Relaxed structures from a DFT study of a neutral N atom on C's site in H-covered 4H-SiC(11-20)

They can include metastable forms and reference structures, such as a clean host or a free molecule. Learned potentials proposed many of the starting structures, and made any amorphous part.

A slab (C63H32NSi64, net moment 1 μB), relaxed in r2SCAN+rVV10 with the first 32 atoms held:
160
Lattice="10.6518 0 0 0 10.0684 0 0 0 25" pbc="T T F"
H 2.848 2.021 6
H 8.174 2.021 6
H 1.073 4.538 6
H 6.399 4.538 6
H 4.253 7.055 6
H 9.579 7.055 6
H 0.702 9.572 6
H 6.028 9.572 6
H 0.509 2.25 6.335
H 5.835 2.25 6.335
H 4.06 4.767 6.335
H 9.386 4.767 6.335
H 1.266 7.284 6.335
H 6.592 7.284 6.335
H 3.041 9.801 6.335
H 8.367 9.801 6.335
Si 0 0 7.217
Si 5.326 0 7.217
C 0 1.89 7.217
C 5.326 1.89 7.217
Si 3.551 2.517 7.217
Si 8.877 2.517 7.217
C 3.551 4.407 7.217
C 8.877 4.407 7.217
Si 1.775 5.034 7.217
Si 7.101 5.034 7.217
C 1.775 6.924 7.217
C 7.101 6.924 7.217
Si 3.551 7.551 7.217
Si 8.877 7.551 7.217
C 3.551 9.441 7.217
C 8.877 9.441 7.217
Si 2.653 0.005 8.739
Si 7.979 0.005 8.739
C 2.662 1.894 8.742
C 7.988 1.895 8.743
Si 0.892 2.522 8.739
Si 6.218 2.522 8.738
C 0.892 4.402 8.744
C 6.218 4.402 8.742
Si 4.448 5.036 8.738
Si 9.773 5.038 8.739
C 4.439 6.929 8.743
C 9.765 6.929 8.743
Si 0.883 7.555 8.739
Si 6.209 7.555 8.739
C 0.883 9.436 8.745
C 6.209 9.436 8.745
Si 5.322 0.003 10.278
Si 10.647 0.002 10.278
C 0 1.894 10.275
C 5.326 1.895 10.274
Si 3.552 2.52 10.277
Si 8.879 2.521 10.279
C 3.555 4.405 10.273
C 8.879 4.406 10.274
Si 1.781 5.035 10.28
Si 7.105 5.034 10.275
C 1.774 6.928 10.276
C 7.101 6.927 10.275
Si 3.548 7.553 10.277
Si 8.874 7.552 10.278
C 3.547 9.44 10.276
C 8.873 9.439 10.277
Si 2.661 0.003 11.813
Si 7.986 0.002 11.813
C 2.663 1.895 11.815
C 7.987 1.894 11.814
Si 0.886 2.519 11.813
Si 6.215 2.519 11.809
C 0.889 4.404 11.814
C 6.216 4.406 11.813
Si 4.438 5.037 11.809
Si 9.767 5.03 11.811
C 4.438 6.929 11.814
C 9.763 6.927 11.817
Si 0.887 7.551 11.813
Si 6.213 7.552 11.81
C 0.885 9.439 11.816
C 6.212 9.438 11.814
Si 5.323 0.001 13.347
C 5.325 1.89 13.346
Si 8.877 2.52 13.345
C 3.546 4.406 13.345
Si 1.774 5.035 13.347
Si 3.549 7.549 13.348
Si 0 0.002 13.351
C -0.001 1.894 13.355
Si 3.552 2.522 13.354
C 8.88 4.403 13.351
Si 7.11 5.04 13.351
C 1.774 6.928 13.354
C 7.1 6.931 13.352
Si 8.876 7.553 13.352
C 3.549 9.437 13.355
C 8.875 9.44 13.355
Si 2.66 0 14.888
Si 7.986 0.006 14.887
C 2.658 1.891 14.888
C 7.982 1.899 14.89
Si 0.886 2.52 14.886
Si 6.2 2.522 14.875
C 0.89 4.408 14.895
C 6.208 4.401 14.877
Si 4.436 5.018 14.874
Si 9.757 5.042 14.886
C 4.438 6.92 14.889
C 9.765 6.933 14.895
Si 0.889 7.553 14.888
Si 6.209 7.555 14.881
C 0.886 9.438 14.891
C 6.21 9.442 14.894
Si 7.148 5.064 16.32
Si 5.32 0.002 16.428
Si 10.647 0.006 16.422
C 5.318 1.899 16.434
C 10.645 1.893 16.428
Si 3.548 2.521 16.407
Si 8.883 2.529 16.416
C 3.556 4.398 16.431
C 8.873 4.402 16.437
Si 1.78 5.041 16.435
C 1.782 6.926 16.432
C 7.102 6.924 16.432
Si 3.549 7.554 16.417
Si 8.878 7.565 16.424
C 3.554 9.436 16.436
C 8.871 9.448 16.437
N 6.179 4.384 17.811
C 2.64 1.89 17.928
C 7.958 1.921 17.937
Si 0.883 2.524 17.949
Si 6.216 2.522 17.911
C 0.857 4.387 17.939
Si 4.426 5.051 17.915
C 4.478 6.902 17.93
C 9.783 6.922 17.937
Si 0.886 7.56 17.95
C 0.911 9.422 17.928
C 6.242 9.427 17.942
Si 2.655 0.017 17.954
Si 7.982 0.034 17.956
Si 9.761 5.048 17.956
Si 6.222 7.562 17.95
H 6.668 4.717 18.656
H 3.147 2.264 18.826
H 8.469 2.286 18.835
H 1.364 4.734 18.849
H 3.97 7.25 18.839
H 9.28 7.296 18.837
H 0.397 9.769 18.834
H 5.72 9.77 18.846
H 0.197 2.051 19.19
H 5.519 2.279 19.201
H 3.965 4.495 19.213
H 9.019 4.608 19.185
H 6.902 7.043 19.183
H 1.576 7.093 19.191
H 3.344 9.624 19.197
H 8.674 9.668 19.204

A slab (C63H32NSi64, net moment 1 μB), relaxed in r2SCAN+rVV10 with the first 32 atoms held:
160
Lattice="10.6518 0 0 0 10.0684 0 0 0 25" pbc="T T F"
H 2.848 2.021 6
H 8.174 2.021 6
H 1.073 4.538 6
H 6.399 4.538 6
H 4.253 7.055 6
H 9.579 7.055 6
H 0.702 9.572 6
H 6.028 9.572 6
H 0.509 2.25 6.335
H 5.835 2.25 6.335
H 4.06 4.767 6.335
H 9.386 4.767 6.335
H 1.266 7.284 6.335
H 6.592 7.284 6.335
H 3.041 9.801 6.335
H 8.367 9.801 6.335
Si 0 0 7.217
Si 5.326 0 7.217
C 0 1.89 7.217
C 5.326 1.89 7.217
Si 3.551 2.517 7.217
Si 8.877 2.517 7.217
C 3.551 4.407 7.217
C 8.877 4.407 7.217
Si 1.775 5.034 7.217
Si 7.101 5.034 7.217
C 1.775 6.924 7.217
C 7.101 6.924 7.217
Si 3.551 7.551 7.217
Si 8.877 7.551 7.217
C 3.551 9.441 7.217
C 8.877 9.441 7.217
Si 2.653 0.002 8.738
Si 7.98 0.004 8.739
C 2.662 1.894 8.743
C 7.988 1.895 8.743
Si 0.892 2.52 8.739
Si 6.218 2.521 8.739
C 0.892 4.401 8.745
C 6.218 4.401 8.744
Si 4.448 5.039 8.739
Si 9.774 5.039 8.739
C 4.439 6.929 8.741
C 9.765 6.929 8.743
Si 0.884 7.556 8.739
Si 6.208 7.556 8.738
C 0.883 9.436 8.744
C 6.21 9.437 8.744
Si 5.32 0 10.28
Si 10.649 0 10.278
C 0 1.892 10.275
C 5.326 1.894 10.276
Si 3.553 2.519 10.278
Si 8.879 2.518 10.277
C 3.554 4.406 10.276
C 8.88 4.405 10.276
Si 1.78 5.037 10.278
Si 7.105 5.037 10.276
C 1.775 6.928 10.274
C 7.1 6.928 10.274
Si 3.549 7.553 10.278
Si 8.873 7.554 10.279
C 3.546 9.439 10.273
C 8.874 9.44 10.275
Si 2.666 0.004 11.811
C 2.662 1.896 11.814
C 7.99 1.893 11.816
Si 0.888 2.516 11.811
Si 6.214 2.518 11.812
C 0.889 4.4 11.814
C 6.215 4.406 11.814
Si 4.439 5.042 11.811
Si 9.768 5.036 11.812
C 4.434 6.933 11.817
C 9.766 6.928 11.814
Si 0.888 7.55 11.812
Si 6.21 7.553 11.81
C 0.888 9.439 11.818
C 6.215 9.438 11.813
Si 7.988 10.065 11.813
Si 5.324 0.004 13.341
Si 8.88 2.517 13.35
Si 1.774 5.033 13.347
Si 7.107 5.037 13.344
C 1.77 6.918 13.345
C 7.11 6.929 13.348
C 3.559 9.45 13.342
Si 10.649 0.003 13.356
C 0.001 1.895 13.353
C 5.328 1.896 13.353
Si 3.547 2.509 13.353
C 3.55 4.399 13.352
C 8.88 4.405 13.355
Si 3.532 7.57 13.366
Si 8.886 7.554 13.351
C 8.876 9.438 13.354
Si 7.994 0.002 14.888
C 2.663 1.883 14.895
C 7.993 1.894 14.893
Si 0.891 2.511 14.891
Si 6.22 2.515 14.881
C 0.889 4.401 14.893
C 6.22 4.4 14.886
Si 4.449 5.031 14.869
Si 9.769 5.043 14.888
C 4.469 6.912 14.866
C 9.775 6.934 14.896
Si 0.928 7.571 14.89
Si 6.222 7.557 14.869
C 0.87 9.45 14.896
C 6.213 9.443 14.892
Si 2.66 10.02 14.89
Si 3.47 7.621 16.244
Si 5.317 0.014 16.423
Si 10.642 0.006 16.423
C 5.324 1.9 16.427
C 10.646 1.893 16.439
Si 3.55 2.514 16.42
Si 8.879 2.521 16.425
C 3.549 4.416 16.427
C 8.876 4.405 16.435
Si 1.767 5.031 16.428
Si 7.114 5.035 16.408
C 7.105 6.923 16.424
Si 8.887 7.563 16.426
C 8.871 9.439 16.44
C 1.775 6.908 16.458
C 3.566 9.456 16.459
N 4.489 6.92 17.79
C 2.648 1.892 17.946
C 7.953 1.889 17.938
Si 6.205 2.534 17.945
C 0.858 4.38 17.938
C 6.175 4.416 17.926
Si 4.447 5.071 17.9
C 9.786 6.923 17.948
Si 6.215 7.569 17.899
C 0.917 9.426 17.933
C 6.218 9.409 17.934
Si 2.666 0.017 17.965
Si 7.976 0.008 17.955
Si 0.887 2.518 17.959
Si 9.768 5.049 17.958
Si 0.889 7.564 17.96
H 3.985 7.27 18.612
H 8.464 2.249 18.838
H 3.155 2.268 18.843
H 1.369 4.736 18.841
H 6.694 4.751 18.832
H 9.275 7.298 18.843
H 0.402 9.772 18.84
H 5.71 9.751 18.845
H 0.204 2.045 19.202
H 5.512 2.08 19.189
H 9.075 4.586 19.199
H 3.741 4.845 19.189
H 6.696 7.029 19.199
H 1.612 7.111 19.198
H 3.339 9.581 19.208
H 8.656 9.63 19.207

A slab (C63H32NSi64, net moment 1 μB), relaxed in r2SCAN+rVV10 with the first 32 atoms held:
160
Lattice="10.6518 0 0 0 10.0684 0 0 0 25" pbc="T T F"
H 2.848 2.021 6
H 8.174 2.021 6
H 1.073 4.538 6
H 6.399 4.538 6
H 4.253 7.055 6
H 9.579 7.055 6
H 0.702 9.572 6
H 6.028 9.572 6
H 0.509 2.25 6.335
H 5.835 2.25 6.335
H 4.06 4.767 6.335
H 9.386 4.767 6.335
H 1.266 7.284 6.335
H 6.592 7.284 6.335
H 3.041 9.801 6.335
H 8.367 9.801 6.335
Si 0 0 7.217
Si 5.326 0 7.217
C 0 1.89 7.217
C 5.326 1.89 7.217
Si 3.551 2.517 7.217
Si 8.877 2.517 7.217
C 3.551 4.407 7.217
C 8.877 4.407 7.217
Si 1.775 5.034 7.217
Si 7.101 5.034 7.217
C 1.775 6.924 7.217
C 7.101 6.924 7.217
Si 3.551 7.551 7.217
Si 8.877 7.551 7.217
C 3.551 9.441 7.217
C 8.877 9.441 7.217
Si 2.653 0.005 8.738
Si 7.979 0.005 8.738
C 2.662 1.895 8.742
C 7.988 1.894 8.742
Si 0.892 2.522 8.738
Si 6.219 2.522 8.74
C 0.893 4.402 8.743
C 6.217 4.402 8.743
Si 4.447 5.037 8.739
Si 9.774 5.038 8.741
C 4.439 6.929 8.743
C 9.764 6.929 8.743
Si 0.882 7.555 8.739
Si 6.209 7.554 8.739
C 0.883 9.436 8.745
C 6.209 9.435 8.745
Si 5.321 0.002 10.276
Si 10.647 0.003 10.276
C 0.001 1.895 10.276
C 5.325 1.893 10.274
Si 3.554 2.52 10.275
Si 8.877 2.521 10.277
C 3.555 4.406 10.278
C 8.88 4.406 10.275
Si 1.778 5.037 10.276
Si 7.106 5.03 10.277
C 1.774 6.928 10.275
C 7.099 6.926 10.277
Si 3.547 7.553 10.275
Si 8.873 7.552 10.277
C 3.547 9.438 10.275
C 8.872 9.439 10.276
Si 2.66 0.002 11.809
Si 7.987 0.003 11.812
C 2.663 1.892 11.81
C 7.99 1.894 11.815
Si 0.891 2.522 11.816
Si 6.216 2.518 11.807
C 0.886 4.406 11.81
C 6.217 4.402 11.814
Si 4.447 5.039 11.821
Si 9.765 5.036 11.811
C 4.436 6.93 11.815
C 9.762 6.929 11.815
Si 0.885 7.55 11.81
Si 6.211 7.552 11.814
C 0.885 9.438 11.814
C 6.212 9.439 11.814
Si 5.325 0.002 13.346
Si 10.649 0.002 13.347
Si 3.542 2.52 13.342
Si 8.875 2.519 13.348
Si 1.772 5.02 13.342
Si 7.09 5.038 13.35
Si 3.546 7.552 13.344
Si 8.875 7.552 13.349
C 5.323 1.896 13.351
C 10.649 1.893 13.351
C 3.545 4.4 13.355
C 8.879 4.406 13.358
C 1.773 6.921 13.351
C 7.1 6.928 13.356
C 3.548 9.44 13.355
C 8.874 9.438 13.353
Si 4.468 5.051 14.823
Si 2.659 0.007 14.885
Si 7.987 0.003 14.885
C 2.665 1.907 14.893
C 7.989 1.894 14.887
Si 0.888 2.522 14.873
Si 6.218 2.52 14.885
C 0.9 4.405 14.895
C 6.209 4.4 14.897
Si 9.768 5.042 14.897
C 4.431 6.922 14.896
C 9.763 6.932 14.891
Si 0.884 7.552 14.879
Si 6.214 7.552 14.886
C 0.887 9.441 14.89
C 6.209 9.44 14.89
Si 5.316 0.006 16.418
Si 10.643 0.006 16.42
C 5.313 1.904 16.423
C 10.646 1.895 16.423
Si 3.556 2.503 16.404
Si 8.872 2.525 16.42
N 3.545 4.403 16.404
C 8.876 4.404 16.435
Si 7.107 5.028 16.42
Si 1.75 5.051 16.415
C 1.786 6.919 16.425
C 7.103 6.92 16.431
Si 3.542 7.568 16.413
Si 8.874 7.558 16.422
C 3.547 9.444 16.428
C 8.873 9.44 16.43
Si 2.659 0.031 17.944
C 2.65 1.916 17.921
C 7.964 1.886 17.933
Si 0.886 2.526 17.94
Si 6.215 2.522 17.94
C 0.884 4.387 17.926
C 6.148 4.382 17.907
Si 4.422 5.045 17.914
Si 9.78 5.053 17.943
C 4.442 6.901 17.913
C 9.788 6.924 17.933
Si 0.886 7.564 17.946
Si 6.202 7.554 17.942
C 0.918 9.429 17.924
C 6.227 9.418 17.925
Si 7.977 0.012 17.95
H 3.152 2.271 18.827
H 8.467 2.255 18.835
H 1.381 4.724 18.844
H 6.618 4.757 18.827
H 3.919 7.249 18.812
H 9.283 7.292 18.834
H 0.401 9.767 18.832
H 5.716 9.766 18.833
H 3.645 4.531 19.068
H 0.212 2.062 19.188
H 5.52 2.06 19.182
H 9.112 4.59 19.2
H 1.579 7.095 19.185
H 6.872 7.084 19.193
H 8.66 9.615 19.194
H 3.349 9.655 19.191

A slab (C63H32NSi64, net moment 1 μB), relaxed in r2SCAN+rVV10 with the first 32 atoms held:
160
Lattice="10.6518 0 0 0 10.0684 0 0 0 25" pbc="T T F"
H 2.848 2.021 6
H 8.174 2.021 6
H 1.073 4.538 6
H 6.399 4.538 6
H 4.253 7.055 6
H 9.579 7.055 6
H 0.702 9.572 6
H 6.028 9.572 6
H 0.509 2.25 6.335
H 5.835 2.25 6.335
H 4.06 4.767 6.335
H 9.386 4.767 6.335
H 1.266 7.284 6.335
H 6.592 7.284 6.335
H 3.041 9.801 6.335
H 8.367 9.801 6.335
Si 0 0 7.217
Si 5.326 0 7.217
C 0 1.89 7.217
C 5.326 1.89 7.217
Si 3.551 2.517 7.217
Si 8.877 2.517 7.217
C 3.551 4.407 7.217
C 8.877 4.407 7.217
Si 1.775 5.034 7.217
Si 7.101 5.034 7.217
C 1.775 6.924 7.217
C 7.101 6.924 7.217
Si 3.551 7.551 7.217
Si 8.877 7.551 7.217
C 3.551 9.441 7.217
C 8.877 9.441 7.217
Si 2.654 0.004 8.739
Si 7.98 0.004 8.74
C 2.662 1.894 8.741
C 7.988 1.895 8.742
Si 0.892 2.521 8.738
Si 6.218 2.522 8.739
C 0.891 4.402 8.742
C 6.218 4.402 8.745
Si 4.447 5.039 8.737
Si 9.773 5.038 8.739
C 4.439 6.929 8.743
C 9.765 6.929 8.743
Si 0.883 7.555 8.739
Si 6.209 7.555 8.74
C 0.884 9.436 8.744
C 6.21 9.436 8.745
Si 5.323 0.002 10.279
Si 10.648 0.001 10.278
C 0 1.893 10.273
C 5.326 1.895 10.275
Si 3.552 2.518 10.275
Si 8.878 2.519 10.278
C 3.553 4.405 10.27
C 8.879 4.406 10.275
Si 1.778 5.035 10.275
Si 7.105 5.036 10.28
C 1.775 6.928 10.275
C 7.101 6.929 10.277
Si 3.549 7.553 10.28
Si 8.874 7.554 10.279
C 3.548 9.439 10.276
C 8.873 9.44 10.276
Si 7.989 0.002 11.816
C 2.662 1.891 11.809
C 7.989 1.896 11.814
Si 0.886 2.515 11.811
Si 6.214 2.519 11.814
C 0.884 4.403 11.809
C 6.215 4.407 11.818
Si 4.44 5.035 11.806
Si 9.76 5.036 11.816
C 4.44 6.929 11.817
C 9.764 6.929 11.816
Si 0.888 7.551 11.813
Si 6.215 7.553 11.817
C 0.887 9.437 11.814
C 6.214 9.44 11.816
Si 2.663 10.066 11.815
C 10.649 1.892 13.349
Si 3.549 2.516 13.342
C 3.552 4.405 13.335
Si 1.774 5.032 13.341
C 1.778 6.925 13.349
Si 5.328 0.003 13.353
C 5.326 1.898 13.352
Si 8.873 2.52 13.352
C 8.868 4.408 13.357
Si 7.091 5.041 13.362
C 7.101 6.934 13.359
Si 3.553 7.545 13.359
Si 8.88 7.554 13.356
C 3.555 9.434 13.355
C 8.877 9.441 13.355
Si 0.002 10.067 13.353
Si 7.989 0.008 14.893
C 2.662 1.89 14.879
C 7.987 1.902 14.891
Si 0.886 2.518 14.881
Si 6.214 2.528 14.89
C 0.885 4.407 14.878
C 6.195 4.413 14.911
Si 4.419 5.022 14.885
Si 9.763 5.041 14.891
C 4.438 6.909 14.906
C 9.772 6.934 14.893
Si 0.901 7.547 14.891
Si 6.214 7.555 14.9
C 0.894 9.435 14.891
C 6.211 9.449 14.894
Si 2.668 10.066 14.892
N 3.476 4.354 16.24
Si 0.001 0.008 16.423
Si 5.319 0.031 16.427
C 5.31 1.937 16.428
C 10.648 1.898 16.422
Si 8.879 2.537 16.424
Si 3.548 2.57 16.389
C 8.874 4.418 16.433
Si 1.824 5.022 16.39
C 1.813 6.905 16.424
C 7.109 6.944 16.437
Si 8.882 7.567 16.428
C 3.563 9.436 16.434
C 8.883 9.449 16.432
Si 7.09 5.056 16.451
Si 3.575 7.54 16.452
Si 2.673 0.049 17.941
C 2.658 1.932 17.901
C 7.966 1.912 17.931
Si 0.902 2.537 17.934
C 0.914 4.393 17.893
Si 9.811 5.059 17.935
C 9.807 6.93 17.928
Si 0.913 7.558 17.944
C 0.936 9.428 17.92
C 6.25 9.463 17.924
Si 7.994 0.043 17.954
Si 6.209 2.557 17.96
C 6.244 4.421 17.997
C 4.473 6.98 18
Si 6.233 7.602 17.96
Si 4.619 5.195 18.587
H 3.165 2.312 18.797
H 8.475 2.29 18.826
H 1.436 4.736 18.797
H 6.934 4.655 18.822
H 9.307 7.291 18.834
H 3.988 7.501 18.837
H 0.416 9.758 18.83
H 5.74 9.805 18.835
H 0.221 2.077 19.18
H 5.519 2.063 19.188
H 9.177 4.579 19.197
H 1.594 7.095 19.189
H 6.948 7.147 19.189
H 8.681 9.644 19.193
H 3.354 9.694 19.198
H 4.782 5.302 20.081

A slab (C63H32NSi64, net moment 1 μB), relaxed in r2SCAN+rVV10 with the first 32 atoms held:
160
Lattice="10.6518 0 0 0 10.0684 0 0 0 25" pbc="T T F"
H 2.848 2.021 6
H 8.174 2.021 6
H 1.073 4.538 6
H 6.399 4.538 6
H 4.253 7.055 6
H 9.579 7.055 6
H 0.702 9.572 6
H 6.028 9.572 6
H 0.509 2.25 6.335
H 5.835 2.25 6.335
H 4.06 4.767 6.335
H 9.386 4.767 6.335
H 1.266 7.284 6.335
H 6.592 7.284 6.335
H 3.041 9.801 6.335
H 8.367 9.801 6.335
Si 0 0 7.217
Si 5.326 0 7.217
C 0 1.89 7.217
C 5.326 1.89 7.217
Si 3.551 2.517 7.217
Si 8.877 2.517 7.217
C 3.551 4.407 7.217
C 8.877 4.407 7.217
Si 1.775 5.034 7.217
Si 7.101 5.034 7.217
C 1.775 6.924 7.217
C 7.101 6.924 7.217
Si 3.551 7.551 7.217
Si 8.877 7.551 7.217
C 3.551 9.441 7.217
C 8.877 9.441 7.217
Si 2.652 0.003 8.74
Si 7.98 0.003 8.739
C 2.662 1.895 8.743
C 7.988 1.894 8.742
Si 0.892 2.522 8.739
Si 6.218 2.52 8.738
C 0.892 4.402 8.745
C 6.218 4.402 8.745
Si 4.447 5.04 8.738
Si 9.774 5.039 8.739
C 4.439 6.929 8.743
C 9.765 6.929 8.742
Si 0.884 7.556 8.741
Si 6.208 7.556 8.74
C 0.883 9.436 8.742
C 6.211 9.436 8.743
Si 0.001 0.004 10.276
C 0 1.895 10.275
C 5.327 1.892 10.275
Si 3.553 2.519 10.276
Si 8.879 2.518 10.275
C 3.554 4.406 10.275
C 8.88 4.402 10.275
Si 1.779 5.042 10.277
Si 7.107 5.036 10.276
C 1.771 6.932 10.282
C 7.102 6.928 10.275
Si 3.545 7.555 10.277
Si 8.875 7.552 10.277
C 3.549 9.44 10.274
C 8.874 9.44 10.278
Si 5.322 10.065 10.276
Si 2.659 0.004 11.805
Si 7.984 0.003 11.817
C 2.665 1.896 11.814
C 7.99 1.896 11.814
Si 0.886 2.513 11.814
Si 6.216 2.517 11.81
C 0.889 4.403 11.815
C 6.217 4.404 11.815
Si 4.443 5.037 11.808
Si 9.765 5.036 11.81
C 4.441 6.93 11.813
C 9.759 6.921 11.808
Si 0.871 7.567 11.834
Si 6.217 7.554 11.811
C 0.893 9.448 11.806
C 6.212 9.438 11.813
Si 5.33 0 13.347
Si 3.555 2.515 13.343
Si 8.879 2.512 13.35
C 3.556 4.399 13.349
Si 1.785 5.031 13.339
Si 7.104 5.041 13.348
C 1.8 6.915 13.348
Si 3.556 7.555 13.34
Si 8.906 7.568 13.348
Si 0 10.027 13.35
C 0 1.886 13.355
C 5.329 1.892 13.352
C 8.879 4.403 13.355
C 7.105 6.932 13.357
C 3.548 9.442 13.354
C 8.864 9.447 13.356
Si 0.819 7.608 14.753
Si 2.66 0.01 14.89
Si 7.982 0.005 14.882
C 2.664 1.901 14.888
C 7.988 1.897 14.895
Si 0.887 2.515 14.883
Si 6.213 2.515 14.885
C 0.892 4.423 14.891
C 6.215 4.405 14.89
Si 4.444 5.035 14.876
Si 9.757 5.033 14.89
C 4.424 6.926 14.891
C 9.756 6.916 14.909
Si 6.214 7.556 14.889
C 6.209 9.439 14.892
C 0.899 9.455 14.909
Si 0 0.008 16.425
C 5.314 1.889 16.429
C 10.647 1.896 16.433
Si 3.55 2.524 16.416
Si 8.874 2.519 16.427
C 3.547 4.423 16.424
C 8.873 4.4 16.434
Si 1.787 5.032 16.406
Si 7.103 5.037 16.424
N 1.794 6.915 16.405
C 7.103 6.926 16.434
Si 3.562 7.562 16.408
Si 8.868 7.563 16.421
C 3.539 9.424 16.429
C 8.878 9.442 16.432
Si 5.317 10.061 16.421
Si 2.658 0.017 17.947
C 2.642 1.889 17.928
C 7.964 1.885 17.939
Si 0.896 2.538 17.938
Si 6.21 2.521 17.949
C 0.875 4.415 17.911
C 6.181 4.386 17.928
Si 9.769 5.05 17.943
C 4.428 6.921 17.929
C 9.82 6.918 17.904
Si 0.912 7.539 17.893
Si 6.195 7.562 17.941
C 0.931 9.387 17.909
C 6.233 9.422 17.932
Si 7.981 0.012 17.954
Si 4.439 5.048 17.955
H 3.152 2.253 18.828
H 8.469 2.257 18.838
H 1.384 4.744 18.826
H 6.694 4.731 18.836
H 3.944 7.298 18.836
H 9.37 7.322 18.821
H 0.404 9.658 18.836
H 5.72 9.771 18.838
H 1.673 7.019 19.058
H 0.207 2.106 19.192
H 5.52 2.057 19.191
H 3.745 4.583 19.192
H 9.103 4.601 19.2
H 6.86 7.082 19.193
H 3.342 9.631 19.196
H 8.669 9.615 19.196

A slab (C63H32NSi64, net moment 1 μB), relaxed in r2SCAN+rVV10 with the first 32 atoms held:
160
Lattice="10.6518 0 0 0 10.0684 0 0 0 25" pbc="T T F"
H 2.848 2.021 6
H 8.174 2.021 6
H 1.073 4.538 6
H 6.399 4.538 6
H 4.253 7.055 6
H 9.579 7.055 6
H 0.702 9.572 6
H 6.028 9.572 6
H 0.509 2.25 6.335
H 5.835 2.25 6.335
H 4.06 4.767 6.335
H 9.386 4.767 6.335
H 1.266 7.284 6.335
H 6.592 7.284 6.335
H 3.041 9.801 6.335
H 8.367 9.801 6.335
Si 0 0 7.217
Si 5.326 0 7.217
C 0 1.89 7.217
C 5.326 1.89 7.217
Si 3.551 2.517 7.217
Si 8.877 2.517 7.217
C 3.551 4.407 7.217
C 8.877 4.407 7.217
Si 1.775 5.034 7.217
Si 7.101 5.034 7.217
C 1.775 6.924 7.217
C 7.101 6.924 7.217
Si 3.551 7.551 7.217
Si 8.877 7.551 7.217
C 3.551 9.441 7.217
C 8.877 9.441 7.217
Si 2.653 0.004 8.739
Si 7.98 0.004 8.74
C 2.662 1.895 8.742
C 7.988 1.895 8.743
Si 0.892 2.521 8.739
Si 6.218 2.521 8.739
C 0.891 4.401 8.742
C 6.218 4.402 8.744
Si 4.448 5.038 8.738
Si 9.773 5.038 8.739
C 4.44 6.929 8.741
C 9.765 6.929 8.744
Si 0.883 7.556 8.737
Si 6.21 7.555 8.739
C 0.883 9.436 8.746
C 6.209 9.436 8.745
Si 5.322 0.001 10.28
Si 10.646 0.002 10.281
C -0.001 1.893 10.275
C 5.327 1.894 10.275
Si 3.553 2.519 10.277
Si 8.878 2.518 10.279
C 3.555 4.405 10.273
C 8.88 4.405 10.276
Si 1.779 5.035 10.275
Si 7.106 5.035 10.278
C 1.776 6.928 10.268
C 7.102 6.928 10.275
Si 3.55 7.553 10.275
Si 8.874 7.553 10.281
C 3.546 9.44 10.276
C 8.872 9.439 10.278
Si 2.659 0.002 11.814
Si 7.988 0 11.818
C 2.662 1.894 11.812
C 7.989 1.894 11.817
Si 0.886 2.514 11.814
Si 6.214 2.517 11.814
C 0.888 4.402 11.809
C 6.216 4.405 11.814
Si 4.441 5.035 11.811
Si 9.766 5.035 11.815
C 4.443 6.929 11.809
C 9.766 6.929 11.818
Si 0.888 7.553 11.803
Si 6.219 7.551 11.816
C 0.884 9.44 11.818
C 6.212 9.438 11.817
Si 3.548 2.518 13.349
C 3.551 4.406 13.347
Si 1.775 5.039 13.338
C 1.774 6.932 13.329
Si 3.553 7.552 13.342
Si 5.321 0.001 13.352
C 0 1.889 13.358
C 5.323 1.894 13.351
Si 8.875 2.516 13.356
C 8.879 4.404 13.355
Si 7.104 5.033 13.353
C 7.112 6.927 13.357
Si 8.888 7.551 13.365
C 3.545 9.44 13.353
C 8.874 9.437 13.36
Si 10.651 10.06 13.364
Si 2.651 0.003 14.89
Si 7.981 0.003 14.897
C 2.657 1.896 14.885
C 7.986 1.897 14.894
Si 0.885 2.525 14.891
Si 6.209 2.516 14.89
C 0.889 4.416 14.878
C 6.215 4.404 14.888
Si 4.445 5.041 14.88
Si 9.764 5.035 14.896
C 4.446 6.935 14.878
C 9.785 6.927 14.918
Si 0.911 7.534 14.885
Si 6.216 7.554 14.888
C 0.887 9.419 14.913
C 6.203 9.441 14.892
N 1.87 6.863 16.216
Si 10.639 0 16.447
C 5.307 1.887 16.424
C 10.649 1.904 16.433
Si 3.544 2.531 16.416
Si 8.877 2.527 16.432
C 3.545 4.417 16.413
C 8.875 4.411 16.436
Si 7.104 5.04 16.426
Si 1.794 5.091 16.378
C 7.098 6.929 16.433
Si 3.503 7.537 16.39
Si 8.878 7.564 16.448
C 3.508 9.418 16.433
C 8.868 9.442 16.434
Si 5.294 10.062 16.425
C 2.639 1.901 17.927
C 7.957 1.885 17.934
Si 6.204 2.524 17.946
Si 0.905 2.591 17.933
C 6.175 4.389 17.923
C 0.889 4.471 17.884
Si 4.426 5.045 17.945
C 4.393 6.915 17.906
Si 6.158 7.556 17.935
C 6.214 9.417 17.926
Si 2.629 0.018 17.963
Si 7.964 0.011 17.955
Si 9.778 5.068 17.956
C 9.673 6.937 18.023
C 0.851 9.515 18.014
Si 0.571 7.782 18.683
H 0.399 0.059 18.811
H 3.159 2.265 18.821
H 8.458 2.254 18.836
H 6.687 4.729 18.833
H 1.401 4.825 18.79
H 8.931 7.149 18.806
H 3.887 7.288 18.805
H 5.701 9.766 18.833
H 5.515 2.057 19.186
H 0.205 2.196 19.192
H 9.137 4.52 19.188
H 3.744 4.571 19.183
H 6.794 7.073 19.197
H 3.34 9.635 19.194
H 8.649 9.61 19.195
H 0.371 7.943 20.163
